Relaxed structures from a DFT study of the Σ11 (113)[1-10] symmetric tilt grain boundary in diamond-cubic Si

They can include metastable forms and reference structures, such as a clean host or a free molecule. Learned potentials proposed many of the starting structures, and made any amorphous part.

One form of the boundary (Si80), relaxed in r2SCAN:
80
Lattice="7.6993 0 0 1.9248 6.3839 0 0 0 33.8121" pbc="T T T"
Si 0.966 1.445 0.975
Si 4.804 1.445 1.113
Si 2.907 5.533 1.507
Si 6.721 5.508 1.534
Si 8.677 4.95 2.734
Si 4.802 4.94 2.781
Si 0.982 2.595 2.996
Si 4.787 2.621 3.182
Si 2.813 1.98 4.339
Si 6.802 2.098 4.297
Si 8.681 6.18 4.777
Si 4.807 6.034 4.867
Si 2.834 5.483 6.072
Si 6.803 5.594 6.1
Si 2.18 3.201 6.255
Si 7.42 3.269 6.265
Si 0.92 0.354 8.096
Si 4.826 0.597 8.096
Si 2.764 1.854 8.096
Si 6.828 1.911 8.096
Si 2.18 3.201 9.936
Si 7.42 3.269 9.926
Si 2.834 5.483 10.119
Si 6.803 5.594 10.091
Si 4.807 6.034 11.324
Si 8.681 6.18 11.414
Si 2.813 1.98 11.852
Si 6.802 2.098 11.894
Si 4.787 2.621 13.009
Si 0.982 2.595 13.195
Si 4.802 4.94 13.41
Si 8.677 4.95 13.457
Si 2.907 5.533 14.684
Si 6.721 5.508 14.657
Si 4.804 1.445 15.078
Si 0.966 1.445 15.216
Si 2.918 2.026 16.381
Si 6.702 2.026 16.367
Si 2.922 4.358 16.73
Si 6.706 4.358 16.716
Si 8.658 4.939 17.881
Si 4.82 4.939 18.019
Si 2.903 0.876 18.441
Si 6.717 0.851 18.413
Si 0.948 1.434 19.641
Si 4.822 1.444 19.687
Si 8.643 3.788 19.902
Si 4.837 3.763 20.088
Si 2.823 4.286 21.203
Si 6.811 4.404 21.245
Si 0.943 0.204 21.683
Si 4.817 0.35 21.773
Si 2.821 0.79 23.006
Si 6.791 0.901 22.978
Si 2.204 3.115 23.171
Si 7.444 3.182 23.161
Si 2.796 4.473 25.002
Si 6.86 4.53 25.002
Si 4.798 5.787 25.002
Si 8.704 6.03 25.002
Si 2.204 3.115 26.832
Si 7.444 3.182 26.842
Si 2.821 0.79 26.997
Si 6.791 0.901 27.025
Si 4.817 0.35 28.23
Si 0.943 0.204 28.32
Si 2.823 4.286 28.8
Si 6.811 4.404 28.758
Si 4.837 3.763 29.915
Si 8.643 3.788 30.101
Si 4.822 1.444 30.316
Si 0.948 1.434 30.363
Si 2.903 0.876 31.563
Si 6.717 0.851 31.59
Si 4.82 4.939 31.985
Si 8.658 4.939 32.122
Si 2.922 4.358 33.273
Si 6.706 4.358 33.287
Si 2.918 2.026 33.622
Si 6.702 2.026 33.636

One form of the boundary (Si80), relaxed in r2SCAN:
80
Lattice="7.6993 0 0 1.9248 6.3839 0 0 0 33.7519" pbc="T T T"
Si 2.899 1.441 0.514
Si 6.726 1.451 0.662
Si 4.828 5.524 1.023
Si 8.642 5.515 1.089
Si 2.913 4.937 2.266
Si 6.707 4.951 2.318
Si 2.919 2.585 2.538
Si 6.712 2.633 2.729
Si 1.031 2.076 3.824
Si 4.745 2.007 3.905
Si 2.909 6.164 4.305
Si 6.703 6.047 4.404
Si 8.71 5.51 5.557
Si 4.747 5.558 5.673
Si 1.645 3.223 5.798
Si 4.115 3.249 5.826
Si 6.73 0.473 7.501
Si 0.954 1.884 7.622
Si 4.804 1.884 7.618
Si 2.88 0.473 7.739
Si 5.495 3.223 9.443
Si 7.964 3.249 9.415
Si 8.597 5.558 9.567
Si 4.86 5.51 9.683
Si 2.853 6.047 10.837
Si 6.759 6.164 10.936
Si 0.895 2.007 11.336
Si 4.88 2.076 11.417
Si 2.862 2.633 12.511
Si 6.768 2.585 12.702
Si 2.857 4.951 12.922
Si 6.762 4.937 12.975
Si 4.793 5.515 14.151
Si 8.678 5.524 14.218
Si 2.877 1.451 14.579
Si 6.749 1.441 14.727
Si 0.998 2.018 15.901
Si 4.779 2.035 15.858
Si 4.777 4.366 16.216
Si 8.695 4.349 16.258
Si 6.725 4.943 17.39
Si 2.898 4.933 17.538
Si 4.796 0.859 17.899
Si 0.982 0.869 17.965
Si 6.711 1.446 19.141
Si 2.918 1.433 19.194
Si 6.706 3.799 19.414
Si 2.912 3.751 19.605
Si 8.593 4.308 20.7
Si 4.879 4.377 20.781
Si 6.715 0.22 21.181
Si 2.921 0.337 21.28
Si 0.914 0.873 22.433
Si 4.877 0.826 22.549
Si 5.509 3.135 22.702
Si 7.979 3.161 22.674
Si 2.895 5.911 24.377
Si 4.821 4.5 24.494
Si 8.67 4.5 24.498
Si 6.744 5.911 24.615
Si 1.66 3.135 26.29
Si 4.13 3.161 26.319
Si 1.028 0.826 26.443
Si 4.764 0.873 26.559
Si 6.771 0.337 27.712
Si 2.865 0.22 27.812
Si 8.729 4.377 28.212
Si 4.744 4.308 28.293
Si 6.762 3.751 29.387
Si 2.856 3.799 29.578
Si 6.767 1.433 29.798
Si 2.862 1.446 29.851
Si 4.831 0.869 31.027
Si 0.946 0.859 31.094
Si 6.748 4.933 31.455
Si 2.875 4.943 31.603
Si 4.845 4.349 32.734
Si 8.627 4.366 32.777
Si 0.93 2.035 33.134
Si 4.847 2.018 33.092

The boundary's supercell (Si240), relaxed in r2SCAN:
240
Lattice="9.6241 6.3839 0 -3.8497 12.7679 0 0 0 33.8121" pbc="T T T"
Si 0.967 1.451 0.975
Si 2.892 7.835 0.975
Si 4.816 14.219 0.975
Si -0.97 7.835 1.113
Si 6.73 7.835 1.113
Si 0.955 14.219 1.113
Si -0.978 5.514 1.533
Si 2.909 5.54 1.506
Si 6.722 5.515 1.533
Si -2.866 11.923 1.505
Si 0.947 11.898 1.533
Si 4.834 11.923 1.506
Si 0.979 4.956 2.733
Si 2.903 11.34 2.733
Si 4.828 17.723 2.733
Si 4.803 4.945 2.78
Si -0.972 11.328 2.78
Si 6.728 11.329 2.781
Si 0.982 2.601 2.995
Si 2.906 8.985 2.996
Si 4.831 15.368 2.996
Si -0.986 9.01 3.182
Si 6.713 9.01 3.182
Si 0.939 15.395 3.182
Si 2.813 1.984 4.34
Si 4.738 8.367 4.34
Si 1.028 8.487 4.298
Si 8.728 8.487 4.297
Si 6.662 14.751 4.34
Si 2.953 14.871 4.298
Si 0.983 6.184 4.775
Si 8.683 6.184 4.775
Si 2.908 12.568 4.776
Si 4.808 6.038 4.866
Si -0.967 12.422 4.865
Si 6.733 12.422 4.866
Si 2.834 5.483 6.07
Si -0.895 5.596 6.098
Si 6.805 5.597 6.098
Si -2.941 11.867 6.07
Si 4.758 11.867 6.07
Si 1.03 11.98 6.097
Si 2.18 3.202 6.257
Si -0.277 3.271 6.266
Si 4.105 9.585 6.257
Si 1.647 9.655 6.267
Si 3.573 16.04 6.267
Si 6.03 15.97 6.256
Si 2.762 1.849 8.095
Si 2.845 6.734 8.095
Si -0.947 6.977 8.096
Si 6.752 6.978 8.096
Si 4.687 8.234 8.095
Si 1.055 8.292 8.094
Si 8.754 8.292 8.094
Si -2.93 13.117 8.095
Si 4.77 13.118 8.095
Si 0.977 13.361 8.095
Si 6.612 14.617 8.094
Si 2.979 14.675 8.093
Si 2.179 3.195 9.935
Si -0.278 3.264 9.925
Si 1.647 9.649 9.926
Si 4.104 9.58 9.936
Si 3.572 16.031 9.925
Si 6.029 15.963 9.935
Si 2.833 5.477 10.117
Si -0.896 5.589 10.09
Si 6.803 5.588 10.089
Si -2.942 11.86 10.117
Si 4.758 11.861 10.118
Si 1.029 11.973 10.09
Si 4.807 6.028 11.322
Si -0.968 12.411 11.323
Si 6.732 12.411 11.323
Si 0.982 6.174 11.413
Si 8.681 6.173 11.413
Si 2.907 12.558 11.414
Si 2.811 1.973 11.85
Si 4.737 8.357 11.85
Si 6.661 14.741 11.85
Si 1.027 8.476 11.892
Si 8.726 8.475 11.891
Si 2.952 14.86 11.893
Si -0.987 8.998 13.008
Si 6.712 8.998 13.008
Si 0.937 15.382 13.008
Si 0.979 2.588 13.194
Si 2.905 8.972 13.195
Si 4.83 15.356 13.195
Si 4.801 4.933 13.408
Si -0.974 11.316 13.408
Si 6.726 11.316 13.409
Si 0.977 4.943 13.455
Si 2.902 11.327 13.455
Si 4.826 17.711 13.456
Si -0.979 5.501 14.656
Si 2.907 5.526 14.684
Si 6.719 5.501 14.656
Si -2.867 11.91 14.684
Si 0.945 11.885 14.656
Si 4.832 11.91 14.684
Si -0.972 7.822 15.076
Si 6.728 7.822 15.076
Si 0.953 14.206 15.076
Si 0.965 1.438 15.214
Si 2.889 7.821 15.215
Si 4.814 14.205 15.215
Si 2.917 2.02 16.38
Si 0.926 8.404 16.366
Si 4.842 8.404 16.38
Si 8.626 8.404 16.366
Si 2.851 14.788 16.367
Si 6.766 14.788 16.379
Si -0.994 4.35 16.716
Si 2.921 4.351 16.729
Si -2.854 10.735 16.729
Si 0.931 10.735 16.716
Si 4.846 10.734 16.729
Si 2.855 17.118 16.716
Si 0.958 4.933 17.881
Si 2.883 11.316 17.881
Si 4.808 17.701 17.881
Si 4.819 4.933 18.019
Si -0.955 11.316 18.019
Si 6.744 11.317 18.019
Si 0.941 7.229 18.412
Si 8.64 7.228 18.412
Si 4.828 7.254 18.439
Si -0.947 13.637 18.439
Si 2.865 13.612 18.412
Si 6.752 13.637 18.439
Si 0.946 1.429 19.64
Si 2.871 7.812 19.64
Si 4.796 14.196 19.639
Si -0.953 7.823 19.687
Si 6.746 7.824 19.686
Si 0.971 14.207 19.686
Si 0.944 3.783 19.902
Si 2.868 10.167 19.902
Si 4.793 16.551 19.902
Si 4.835 3.757 20.088
Si -0.939 10.141 20.088
Si 6.761 10.142 20.088
Si 2.821 4.281 21.204
Si -0.888 4.401 21.246
Si -2.953 10.665 21.203
Si 4.746 10.665 21.204
Si 1.037 10.784 21.246
Si 2.961 17.168 21.246
Si 2.866 6.584 21.682
Si -2.908 12.968 21.682
Si 4.791 12.968 21.681
Si -0.958 6.73 21.773
Si 6.741 6.73 21.771
Si 0.966 13.114 21.772
Si 4.745 7.172 23.003
Si 1.016 7.285 22.976
Si 8.715 7.285 22.976
Si -1.03 13.555 23.004
Si 6.669 13.556 23.004
Si 2.941 13.669 22.976
Si 2.202 3.112 23.173
Si -0.255 3.182 23.163
Si 4.127 9.497 23.173
Si 1.67 9.566 23.163
Si 6.052 15.881 23.172
Si 3.595 15.95 23.163
Si -0.838 4.535 25
Si 2.795 4.477 24.999
Si 4.798 5.791 25.001
Si 1.004 6.034 25.001
Si 8.704 6.034 25.001
Si -2.98 10.86 25
Si 1.087 10.918 25.001
Si 4.719 10.86 25.001
Si -0.977 12.174 25.002
Si 6.722 12.175 25.002
Si 2.929 12.418 25.001
Si 3.012 17.303 25.001
Si 2.203 3.121 26.831
Si -0.254 3.189 26.841
Si 4.127 9.503 26.832
Si 1.67 9.572 26.842
Si 6.052 15.887 26.831
Si 3.595 15.957 26.841
Si 4.746 7.178 26.996
Si 1.017 7.29 27.024
Si 8.717 7.291 27.023
Si -1.029 13.564 26.995
Si 6.671 13.563 26.996
Si 2.942 13.675 27.023
Si -0.957 6.74 28.229
Si 6.742 6.74 28.229
Si 0.968 13.124 28.228
Si 2.867 6.594 28.32
Si -2.906 12.979 28.319
Si 4.792 12.978 28.319
Si 2.823 4.292 28.799
Si -0.887 4.411 28.756
Si -2.952 10.677 28.797
Si 4.747 10.676 28.798
Si 1.038 10.795 28.756
Si 2.963 17.179 28.756
Si 4.838 3.769 29.914
Si -0.938 10.153 29.914
Si 6.762 10.153 29.914
Si 0.945 3.795 30.101
Si 2.87 10.179 30.101
Si 4.795 16.563 30.1
Si -0.951 7.836 30.315
Si 6.748 7.835 30.314
Si 0.974 14.219 30.314
Si 0.948 1.441 30.362
Si 2.873 7.825 30.362
Si 4.798 14.208 30.361
Si 0.943 7.242 31.59
Si 8.642 7.241 31.59
Si 4.829 7.267 31.562
Si 2.867 13.626 31.59
Si -0.945 13.651 31.562
Si 6.754 13.651 31.562
Si 4.821 4.946 31.982
Si -0.953 11.33 31.982
Si 6.746 11.33 31.982
Si 0.96 4.947 32.121
Si 2.885 11.33 32.121
Si 4.81 17.714 32.12
Si -0.992 4.364 33.286
Si 2.923 4.364 33.273
Si -2.852 10.748 33.272
Si 0.933 10.748 33.286
Si 4.848 10.748 33.272
Si 2.858 17.132 33.286
Si 2.919 2.033 33.622
Si 0.929 8.417 33.635
Si 4.843 8.417 33.622
Si 8.628 8.417 33.635
Si 2.854 14.801 33.635
Si 6.768 14.801 33.622

The cleaved cell (Si80), relaxed in r2SCAN:
80
Lattice="7.6993 0 0 1.9248 6.3839 0 0 0 46.8121" pbc="T T F"
Si 6.774 5.674 7.338
Si 2.878 5.579 7.396
Si 2.135 3.479 7.665
Si 7.494 3.562 7.683
Si 4.827 5.953 8.656
Si 8.681 6.063 8.697
Si 2.879 1.876 9.158
Si 6.741 1.983 9.192
Si 0.977 2.607 10.433
Si 4.79 2.59 10.359
Si 4.805 4.907 10.756
Si 8.679 4.952 10.795
Si 2.911 5.508 12.021
Si 6.723 5.479 12.004
Si 4.805 1.414 12.421
Si 0.973 1.433 12.495
Si 2.911 2.02 13.693
Si 6.717 2.011 13.679
Si 2.927 4.345 14.07
Si 6.71 4.334 14.058
Si 8.662 4.917 15.218
Si 4.824 4.917 15.358
Si 6.728 0.832 15.73
Si 2.897 0.859 15.756
Si 0.95 1.415 16.97
Si 4.824 1.43 16.999
Si 8.646 3.768 17.237
Si 4.839 3.744 17.424
Si 2.824 4.264 18.539
Si 6.814 4.385 18.579
Si 0.944 0.184 19.012
Si 4.818 0.334 19.092
Si 2.824 0.772 20.332
Si 6.791 0.885 20.304
Si 2.204 3.096 20.506
Si 7.447 3.166 20.494
Si 2.797 4.459 22.332
Si 6.863 4.516 22.333
Si 4.801 5.772 22.332
Si 8.705 6.016 22.331
Si 2.203 3.099 24.161
Si 7.446 3.167 24.172
Si 2.822 0.774 24.331
Si 6.792 0.886 24.358
Si 4.818 0.335 25.565
Si 0.943 0.188 25.657
Si 2.823 4.268 26.128
Si 6.813 4.388 26.085
Si 4.838 3.746 27.242
Si 8.644 3.772 27.43
Si 0.949 1.419 27.702
Si 4.825 1.429 27.655
Si 6.718 0.838 28.935
Si 2.906 0.863 28.906
Si 4.822 4.922 29.308
Si 8.66 4.923 29.448
Si 2.924 4.341 30.595
Si 6.707 4.342 30.61
Si 2.923 2.013 30.971
Si 6.707 2.014 30.987
Si 0.972 1.435 32.144
Si 4.808 1.438 32.285
Si 2.91 5.516 32.634
Si 6.719 5.494 32.664
Si 8.677 4.925 33.845
Si 4.802 4.925 33.906
Si 0.993 2.583 34.175
Si 4.799 2.614 34.37
Si 2.819 1.996 35.548
Si 6.819 2.086 35.49
Si 8.676 6.144 35.876
Si 4.81 6.014 35.988
Si 2.823 5.465 37.179
Si 6.808 5.509 37.195
Si 2.214 3.147 37.543
Si 7.415 3.184 37.528
Si 4.808 0.966 38.649
Si 0.914 0.846 38.738
Si 2.856 1.942 39.474
Si 6.726 2.011 39.461

The cleaved cell (Si80), relaxed in r2SCAN:
80
Lattice="7.6993 0 0 1.9248 6.3839 0 0 0 46.8121" pbc="T T F"
Si 0.955 0.258 7.334
Si 4.813 0.534 7.414
Si 2.794 1.528 8.005
Si 6.819 1.557 7.961
Si 2.149 3.349 9.224
Si 7.45 3.38 9.211
Si 2.853 5.558 9.442
Si 6.795 5.631 9.43
Si 4.812 6.049 10.661
Si 8.685 6.183 10.751
Si 2.815 2.008 11.098
Si 6.802 2.114 11.152
Si 4.788 2.639 12.274
Si 0.982 2.607 12.461
Si 4.801 4.944 12.735
Si 8.681 4.95 12.781
Si 2.908 5.535 14.004
Si 6.722 5.511 13.971
Si 4.804 1.456 14.352
Si 0.968 1.455 14.491
Si 6.703 2.038 15.649
Si 2.919 2.036 15.666
Si 2.922 4.363 16.043
Si 6.705 4.365 16.027
Si 8.657 4.945 17.189
Si 4.819 4.945 17.329
Si 2.902 0.886 17.731
Si 6.716 0.861 17.701
Si 0.946 1.443 18.935
Si 4.822 1.454 18.981
Si 8.641 3.796 19.208
Si 4.835 3.77 19.396
Si 2.82 4.292 20.509
Si 6.81 4.412 20.553
Si 0.94 0.212 20.98
Si 4.815 0.36 21.071
Si 2.819 0.798 22.305
Si 6.789 0.91 22.278
Si 2.2 3.123 22.477
Si 7.443 3.192 22.466
Si 2.794 4.483 24.305
Si 6.861 4.541 24.305
Si 4.797 5.797 24.304
Si 8.702 6.041 24.305
Si 2.202 3.122 26.133
Si 7.444 3.192 26.145
Si 2.819 0.797 26.303
Si 6.788 0.91 26.332
Si 4.814 0.359 27.54
Si 0.94 0.21 27.626
Si 2.823 4.291 28.101
Si 6.811 4.412 28.059
Si 4.838 3.77 29.218
Si 8.643 3.793 29.4
Si 4.819 1.453 29.63
Si 0.944 1.44 29.67
Si 2.897 0.886 30.879
Si 6.716 0.857 30.904
Si 4.824 4.946 31.286
Si 8.663 4.941 31.419
Si 2.926 4.366 32.571
Si 6.714 4.357 32.582
Si 2.909 2.037 32.943
Si 6.698 2.033 32.954
Si 0.957 1.462 34.121
Si 4.796 1.444 34.24
Si 2.916 5.543 34.611
Si 6.738 5.501 34.64
Si 4.81 4.931 35.867
Si 8.703 4.962 35.856
Si 0.986 2.607 36.171
Si 4.755 2.623 36.31
Si 6.747 2.086 37.438
Si 2.815 1.959 37.532
Si 8.611 6.187 37.938
Si 4.903 6.01 37.964
Si 2.838 5.186 38.694
Si 7.634 3.625 38.937
Si 6.791 5.694 39.388
Si 2.184 3.166 39.478
